Relaxed structures: Pm-3m Ba3SnO(110) on Fm-3m Cu(110)

2 cells of Ba3SnO(110) on 9 of Cu(110), with [1-10] along [1-1-4]; the film is strained by −1.5% and −1.5% in the plane and +1.1% along its normal. The learned potential PET-MAD placed the film on the substrate, for up to three pairs of terminations. DFT then relaxed up to 6 Å on each side of the interface, with the rest of the substrate held and the rest of the film rigid, and the same atoms of each slab alone.

The interface (18 Ba, 90 Cu, 6 O and 6 Sn atoms), relaxed in r2SCAN+rVV10:
120
Lattice="2.5239 7.1388 0 -10.0957 3.5694 0 0 0 38.4" pbc="T T F"
Cu -3.782 1.783 7.108
Cu -1.258 1.783 7.108
Cu -8.83 5.352 7.108
Cu -6.306 5.352 7.108
Cu -3.782 5.352 7.108
Cu -1.258 5.352 7.108
Cu 1.266 5.352 7.108
Cu -6.306 8.921 7.108
Cu -3.782 8.921 7.108
Cu -10.092 3.568 8.243
Cu -7.568 3.568 8.243
Cu -5.044 3.568 8.243
Cu -2.52 3.568 8.243
Cu 0.004 3.568 8.243
Cu -7.568 7.137 8.243
Cu -5.044 7.137 8.243
Cu -2.52 7.137 8.243
Cu 0.004 7.137 8.243
Cu -3.781 1.785 9.54
Cu -1.257 1.785 9.54
Cu -8.829 5.354 9.54
Cu -6.305 5.354 9.54
Cu -3.781 5.354 9.54
Cu -1.257 5.354 9.54
Cu 1.267 5.354 9.54
Cu -6.305 8.924 9.54
Cu -3.781 8.924 9.54
Cu -10.094 3.569 10.775
Cu -7.57 3.569 10.775
Cu -5.046 3.569 10.775
Cu -2.523 3.569 10.775
Cu 0.001 3.569 10.775
Cu -7.57 7.139 10.775
Cu -5.046 7.139 10.775
Cu -2.523 7.139 10.775
Cu 0.001 7.139 10.775
Cu -3.786 1.785 12.014
Cu -1.262 1.785 12.014
Cu -8.834 5.354 12.014
Cu -6.31 5.354 12.014
Cu -3.786 5.354 12.014
Cu -1.262 5.354 12.014
Cu 1.262 5.354 12.014
Cu -6.31 8.924 12.014
Cu -3.786 8.923 12.014
Cu -7.57 3.566 13.261
Cu -5.048 3.565 13.281
Cu -2.527 3.571 13.285
Cu -0.006 3.569 13.277
Cu -7.576 7.141 13.26
Cu -5.045 7.138 13.268
Cu -2.526 7.132 13.29
Cu -0.004 7.135 13.279
Cu 2.515 7.139 13.284
Cu -3.795 1.783 14.543
Cu -1.274 1.783 14.545
Cu -8.842 5.348 14.531
Cu -6.314 5.354 14.53
Cu 1.256 5.359 14.548
Cu -6.314 8.922 14.532
Cu -3.789 5.343 14.556
Cu -1.271 5.35 14.557
Cu -3.776 8.917 14.554
Cu -7.575 3.556 15.733
Cu -7.577 7.145 15.745
Cu -5.045 7.126 15.749
Cu -5.062 3.583 15.804
Cu -2.524 3.572 15.81
Cu -0.003 3.582 15.771
Cu -2.537 7.106 15.827
Cu -0.028 7.13 15.779
Cu 2.515 7.131 15.807
Cu -3.848 1.827 17.025
Cu -1.246 1.775 17.05
Cu -6.326 5.322 17.074
Cu -8.825 5.352 17.059
Cu 1.217 5.423 17.123
Cu -6.312 8.931 17.084
Cu -3.804 8.893 17.106
Cu -3.761 5.276 17.16
Cu -1.281 5.329 17.18
Cu -7.575 3.568 18.141
Cu -5.075 7.016 18.142
Cu 0.014 3.498 18.198
Cu -7.594 7.229 18.154
Cu -0.057 7.293 18.203
Cu -2.511 3.453 18.345
Cu -10.069 3.598 18.32
Cu -5.113 3.555 18.381
Cu -2.57 7.126 18.353
Sn -3.911 1.74 19.956
Ba 0.316 5.523 20.534
Ba -5.13 8.652 20.51
Ba -7.724 5.581 20.56
Ba -3.592 5.194 21.137
O -5.771 6.378 22.018
O -1.349 4.811 22.261
Sn -9.797 3.521 22.392
Ba -1.518 2.766 23.664
Ba -5.756 7.957 24.017
Ba -6.77 4.66 24.13
Ba -0.491 6.252 24.084
O -2.337 1.039 25.984
Ba -4.861 1.931 25.984
O -7.385 2.823 25.984
Ba -9.909 3.716 25.984
Sn -3.599 5.5 25.984
Sn -8.647 7.285 25.984
Ba -0.505 6.218 27.737
Ba -5.553 8.003 27.737
Ba -1.739 2.732 28.095
Ba -6.787 4.517 28.095
Sn -4.89 1.853 29.687
Sn -9.938 3.638 29.687
O -0.963 4.931 29.936
O -6.011 6.715 29.936
Ba -3.662 5.338 30.099
Ba -8.71 7.122 30.099
Ba -0.28 6.872 31.387
Ba -5.327 8.657 31.387

The strained slab of Pm-3m Ba3SnO(110) alone (18 Ba, 6 O and 6 Sn atoms), relaxed in r2SCAN+rVV10:
30
Lattice="2.5239 7.1388 0 -10.0957 3.5694 0 0 0 24" pbc="T T F"
Ba -0.319 6.768 6.57
Ba -5.364 8.565 6.565
O -1.001 4.828 8.046
Ba -3.728 5.189 7.965
O -6.045 6.62 8.036
Ba -8.764 6.971 7.969
Sn -2.42 8.861 8.319
Sn -7.468 10.646 8.32
Ba -1.782 2.635 10.016
Ba -6.832 4.413 10.029
Ba -0.543 6.142 10.179
Ba -5.589 7.923 10.176
O -2.387 0.92 12.022
Ba -4.911 1.812 12.022
O -7.435 2.705 12.022
Ba -9.959 3.597 12.022
Sn -3.649 5.382 12.022
Sn -8.697 7.166 12.022
Ba -0.556 6.1 13.775
Ba -5.603 7.884 13.775
Ba -1.79 2.614 14.133
Ba -6.837 4.398 14.133
Sn -2.416 8.873 15.725
Sn -7.464 10.658 15.725
O -1.013 4.812 15.974
O -6.061 6.597 15.974
Ba -3.712 5.219 16.137
Ba -8.76 7.004 16.137
Ba -0.33 6.754 17.425
Ba -5.378 8.538 17.425
